Relaxed structures: P4/nmm SmSF(001) on F-43m CdS(100)

5 cells of SmSF(001) on 4 of CdS(100), with [2-10] along [01-1]; the film is strained by −4.1% and −4.1% in the plane and +4.8% along its normal. The learned potential PET-MAD placed the film on the substrate, for up to three pairs of terminations. DFT then relaxed up to 6 Å on each side of the interface, with the rest of the substrate held and the rest of the film rigid, and the same atoms of each slab alone.

The interface (32 Cd, 30 F, 62 S and 30 Sm atoms), relaxed in r2SCAN+rVV10:
154
Lattice="0 8.2902 0 -8.2902 0 0 0 0 57.6" pbc="T T F"
Cd -4.143 4.137 7.232
Cd -8.288 8.282 7.232
S -6.468 4.144 7.436
S -1.817 4.143 7.432
S -5.963 8.288 7.432
S -2.323 8.289 7.436
Cd -6.217 2.069 8.923
Cd -2.072 2.071 8.926
Cd -6.217 6.216 8.926
Cd -2.072 6.214 8.923
S -4.145 2.085 10.408
S 0.001 2.061 10.408
S -4.144 6.206 10.408
S 0 6.23 10.408
Cd -4.145 0 11.858
Cd 0 0 11.858
Cd -4.145 4.145 11.858
Cd 0 4.145 11.858
S -6.218 0 13.323
S -2.072 0 13.323
S -6.218 4.145 13.323
S -2.072 4.145 13.323
Cd -6.218 2.072 14.789
Cd -2.072 2.072 14.789
Cd -6.218 6.218 14.789
Cd -2.072 6.218 14.789
S -4.145 2.072 16.254
S 0 2.072 16.254
S -4.145 6.218 16.254
S 0 6.218 16.254
Cd -4.145 0 17.72
Cd 0 0 17.72
Cd -4.145 4.145 17.72
Cd 0 4.145 17.72
S -6.218 0 19.185
S -2.072 0 19.185
S -6.218 4.145 19.185
S -2.072 4.145 19.185
Cd -6.218 2.072 20.651
Cd -2.072 2.072 20.651
Cd -6.218 6.218 20.651
Cd -2.072 6.218 20.651
S -4.145 2.072 22.116
S 0 2.072 22.116
S -4.145 6.218 22.116
S 0 6.218 22.116
Cd -4.145 0 23.582
Cd 0 0 23.582
Cd -4.145 4.145 23.582
Cd 0 4.145 23.582
S -2.059 4.108 25.015
S -6.231 4.222 25.043
S -2.083 8.212 25.014
S -6.206 0.023 25.063
Cd -1.936 2.002 26.428
Cd -6.088 2.148 26.491
Cd -2.192 6.145 26.49
Cd -6.351 6.27 26.583
S -8.178 1.961 27.935
S -3.972 2.19 27.93
S -4.25 5.817 28.009
S -0.186 6.592 28.043
Cd -3.979 8.155 28.346
Cd -0.228 4.248 28.407
S -1.587 4.267 31.007
S -4.963 2.623 31.145
S -6.574 5.939 31.09
S -3.273 7.659 31.066
S -8.237 0.967 31.163
Sm -4.105 5.113 32.031
Sm -2.437 1.814 32.114
Sm -7.4 3.456 32.148
Sm -0.766 6.783 32.053
Sm -5.776 0.148 32.151
F -2.438 5.947 33.644
F -1.619 0.135 33.703
F -4.092 0.976 33.716
F -6.59 1.802 33.746
F -0.795 2.645 33.713
F -3.26 3.482 33.681
F -5.746 4.303 33.715
F -8.255 5.123 33.691
F -4.91 6.772 33.689
F -7.418 7.588 33.72
Sm -8.249 0.972 35.312
Sm -4.922 2.638 35.31
Sm -1.613 4.299 35.303
Sm -6.583 5.948 35.306
Sm -3.266 7.603 35.299
S -5.756 0.147 36.236
S -2.44 1.805 36.236
S -7.414 3.463 36.236
S -4.098 5.121 36.236
S -0.782 6.779 36.236
S -8.243 0.975 38.353
S -4.927 2.633 38.353
S -1.611 4.291 38.353
S -6.585 5.949 38.353
S -3.269 7.607 38.353
Sm -5.756 0.144 39.293
Sm -2.44 1.802 39.293
Sm -7.414 3.461 39.293
Sm -4.098 5.119 39.293
Sm -0.782 6.777 39.293
F -1.612 0.146 40.888
F -4.099 0.974 40.888
F -6.586 1.804 40.888
F -0.783 2.632 40.888
F -3.27 3.462 40.888
F -5.757 4.29 40.888
F -8.244 5.12 40.888
F -2.441 5.948 40.888
F -4.928 6.779 40.888
F -7.415 7.606 40.888
Sm -8.243 0.976 42.482
Sm -4.927 2.634 42.482
Sm -1.611 4.292 42.482
Sm -6.585 5.95 42.482
Sm -3.269 7.608 42.482
S -5.756 0.147 43.42
S -2.44 1.805 43.42
S -7.414 3.463 43.42
S -4.098 5.121 43.42
S -0.782 6.779 43.42
S -8.243 0.975 45.537
S -4.927 2.633 45.537
S -1.611 4.291 45.537
S -6.585 5.949 45.537
S -3.269 7.607 45.537
Sm -5.757 0.144 46.412
Sm -2.441 1.802 46.412
Sm -7.415 3.46 46.412
Sm -4.099 5.118 46.412
Sm -0.783 6.776 46.412
F -1.609 0.145 47.982
F -4.094 0.975 47.982
F -6.583 1.803 47.982
F -0.778 2.633 47.982
F -3.267 3.461 47.982
F -5.752 4.291 47.982
F -8.241 5.119 47.982
F -2.436 5.949 47.982
F -4.925 6.777 47.982
F -7.41 7.607 47.982
Sm -8.242 0.972 49.535
Sm -4.926 2.63 49.535
Sm -1.61 4.288 49.535
Sm -6.584 5.946 49.535
Sm -3.268 7.604 49.535
S -5.753 0.145 50.536
S -2.437 1.803 50.536
S -7.411 3.461 50.536
S -4.095 5.119 50.536
S -0.779 6.777 50.536

The strained slab of P4/nmm SmSF(001) alone (30 F, 30 S and 30 Sm atoms), relaxed in r2SCAN+rVV10:
90
Lattice="0 8.2902 0 -8.2902 0 0 0 0 33.6" pbc="T T F"
S -8.238 0.971 6.982
S -4.922 2.629 6.982
S -1.606 4.287 6.982
S -6.58 5.945 6.982
S -3.264 7.603 6.982
Sm -5.751 0.142 8.015
Sm -2.435 1.8 8.015
Sm -7.409 3.458 8.015
Sm -4.093 5.116 8.015
Sm -0.777 6.774 8.015
F -1.606 0.142 9.614
F -4.093 0.971 9.614
F -6.58 1.8 9.614
F -0.777 2.629 9.614
F -3.264 3.458 9.614
F -5.751 4.287 9.614
F -8.238 5.117 9.614
F -2.435 5.945 9.614
F -4.922 6.775 9.614
F -7.409 7.604 9.614
Sm -8.238 0.971 11.219
Sm -4.922 2.629 11.219
Sm -1.606 4.287 11.219
Sm -6.58 5.945 11.219
Sm -3.264 7.604 11.219
S -5.751 0.142 12.147
S -2.435 1.8 12.147
S -7.409 3.458 12.147
S -4.093 5.117 12.147
S -0.777 6.775 12.147
S -8.238 0.97 14.264
S -4.922 2.628 14.264
S -1.605 4.287 14.264
S -6.58 5.944 14.264
S -3.264 7.603 14.264
Sm -5.751 0.14 15.204
Sm -2.435 1.798 15.204
Sm -7.409 3.456 15.204
Sm -4.093 5.114 15.204
Sm -0.777 6.772 15.204
F -1.607 0.142 16.799
F -4.094 0.969 16.799
F -6.581 1.8 16.799
F -0.778 2.627 16.799
F -3.265 3.458 16.799
F -5.752 4.285 16.799
F -8.239 5.116 16.799
F -2.436 5.944 16.799
F -4.923 6.774 16.799
F -7.41 7.602 16.799
Sm -8.239 0.972 18.393
Sm -4.922 2.63 18.393
Sm -1.606 4.288 18.393
Sm -6.58 5.946 18.393
Sm -3.264 7.604 18.393
S -5.751 0.142 19.331
S -2.435 1.8 19.331
S -7.409 3.458 19.331
S -4.093 5.117 19.331
S -0.777 6.775 19.331
S -8.238 0.97 21.448
S -4.922 2.628 21.448
S -1.605 4.287 21.448
S -6.58 5.944 21.448
S -3.264 7.603 21.448
Sm -5.752 0.14 22.323
Sm -2.436 1.798 22.323
Sm -7.41 3.456 22.323
Sm -4.094 5.114 22.323
Sm -0.778 6.772 22.323
F -1.604 0.141 23.893
F -4.089 0.97 23.893
F -6.578 1.799 23.893
F -0.773 2.628 23.893
F -3.262 3.457 23.893
F -5.747 4.286 23.893
F -8.236 5.115 23.893
F -2.431 5.944 23.893
F -4.92 6.773 23.893
F -7.405 7.603 23.893
Sm -8.237 0.968 25.445
Sm -4.921 2.626 25.445
Sm -1.605 4.284 25.445
Sm -6.579 5.942 25.445
Sm -3.263 7.6 25.445
S -5.748 0.141 26.447
S -2.432 1.799 26.447
S -7.406 3.457 26.447
S -4.09 5.115 26.447
S -0.774 6.773 26.447

The interface (32 Cd, 30 F, 62 S and 30 Sm atoms), relaxed in r2SCAN+rVV10:
154
Lattice="0 8.2902 0 -8.2902 0 0 0 0 57.6" pbc="T T F"
S -6.318 4.136 6.625
S -2.173 8.281 6.625
Cd -2.044 1.603 8.372
Cd -6.193 2.537 8.383
Cd -6.189 5.748 8.372
Cd -2.048 6.682 8.383
S -8.282 2.068 9.786
S -4.129 2.076 9.783
S -8.274 6.221 9.783
S -4.137 6.213 9.786
Cd -4.167 0.001 11.255
Cd -4.126 4.144 11.26
Cd -0.021 4.146 11.255
Cd -8.271 8.289 11.26
S -6.218 0 12.713
S -2.072 0 12.713
S -6.218 4.145 12.713
S -2.072 4.145 12.713
Cd -6.218 2.072 14.178
Cd -2.072 2.072 14.178
Cd -6.218 6.218 14.178
Cd -2.072 6.218 14.178
S -4.145 2.072 15.644
S 0 2.072 15.644
S -4.145 6.218 15.644
S 0 6.218 15.644
Cd -4.145 0 17.109
Cd 0 0 17.109
Cd -4.145 4.145 17.109
Cd 0 4.145 17.109
S -6.218 0 18.575
S -2.072 0 18.575
S -6.218 4.145 18.575
S -2.072 4.145 18.575
Cd -6.218 2.072 20.041
Cd -2.072 2.072 20.041
Cd -6.218 6.218 20.041
Cd -2.072 6.218 20.041
S -4.145 2.072 21.506
S 0 2.072 21.506
S -4.145 6.218 21.506
S 0 6.218 21.506
Cd -4.145 0 22.971
Cd 0 0 22.971
Cd -4.145 4.145 22.971
Cd 0 4.145 22.971
S -6.218 0 24.437
S -2.072 0 24.437
S -6.218 4.145 24.437
S -2.072 4.145 24.437
Cd -5.947 6.222 25.835
Cd -1.928 6.22 25.813
Cd -2.208 2.035 26.016
Cd -6.294 2.082 25.961
S -8.098 5.782 27
S -3.933 6.846 27.156
S -0.081 1.517 27.554
S -4.31 2.559 27.656
Cd -0.342 3.752 28.506
Cd -4.978 0.445 28.799
Cd -4.164 5.112 28.968
Cd -0.229 7.306 29.007
S -1.738 5.255 29.8
S -6.132 6.792 29.788
S -7.16 4.304 31.724
S -0.624 7.818 31.721
S -5.503 1.152 31.756
S -2.261 2.666 31.807
S -3.897 6.047 31.925
Sm -1.389 5.196 32.689
Sm -6.393 6.888 32.688
Sm -8.035 1.926 32.847
Sm -3.078 0.254 32.893
Sm -4.705 3.572 32.894
F -8.039 6.059 34.318
F -7.208 0.25 34.362
F -1.398 1.08 34.428
F -3.896 1.905 34.445
F -6.375 2.726 34.425
F -0.567 3.571 34.386
F -3.034 4.385 34.42
F -5.574 5.226 34.41
F -2.206 6.883 34.396
F -4.75 7.726 34.408
Sm -5.555 1.072 36.031
Sm -2.226 2.743 36.028
Sm -7.212 4.407 35.999
Sm -3.889 6.054 35.989
Sm -0.567 7.701 35.996
S -3.061 0.251 36.936
S -8.035 1.909 36.936
S -4.719 3.567 36.936
S -1.403 5.225 36.936
S -6.377 6.883 36.936
S -5.548 1.079 39.052
S -2.232 2.737 39.052
S -7.206 4.395 39.052
S -3.89 6.053 39.052
S -0.574 7.711 39.052
Sm -3.062 0.248 39.993
Sm -8.036 1.907 39.993
Sm -4.72 3.565 39.993
Sm -1.403 5.223 39.993
Sm -6.378 6.881 39.993
F -7.208 0.25 41.587
F -1.404 1.078 41.587
F -3.892 1.908 41.587
F -6.378 2.736 41.587
F -0.576 3.566 41.587
F -3.062 4.394 41.587
F -5.55 5.224 41.587
F -8.036 6.052 41.587
F -2.234 6.883 41.587
F -4.72 7.71 41.587
Sm -5.549 1.08 43.181
Sm -2.233 2.738 43.181
Sm -7.207 4.396 43.181
Sm -3.891 6.054 43.181
Sm -0.575 7.712 43.181
S -3.061 0.251 44.12
S -8.035 1.909 44.12
S -4.719 3.567 44.12
S -1.403 5.225 44.12
S -6.377 6.883 44.12
S -5.548 1.079 46.236
S -2.232 2.737 46.236
S -7.206 4.395 46.236
S -3.89 6.053 46.236
S -0.574 7.711 46.236
Sm -3.063 0.248 47.111
Sm -8.037 1.906 47.111
Sm -4.721 3.564 47.111
Sm -1.405 5.222 47.111
Sm -6.379 6.88 47.111
F -7.204 0.249 48.682
F -1.4 1.079 48.682
F -3.888 1.907 48.682
F -6.374 2.737 48.682
F -0.572 3.565 48.682
F -3.058 4.395 48.682
F -5.546 5.223 48.682
F -8.032 6.053 48.682
F -2.23 6.881 48.682
F -4.716 7.711 48.682
Sm -5.547 1.076 50.234
Sm -2.231 2.734 50.234
Sm -7.205 4.392 50.234
Sm -3.889 6.05 50.234
Sm -0.573 7.708 50.234
S -3.058 0.249 51.235
S -8.032 1.907 51.235
S -4.716 3.565 51.235
S -1.4 5.223 51.235
S -6.374 6.881 51.235
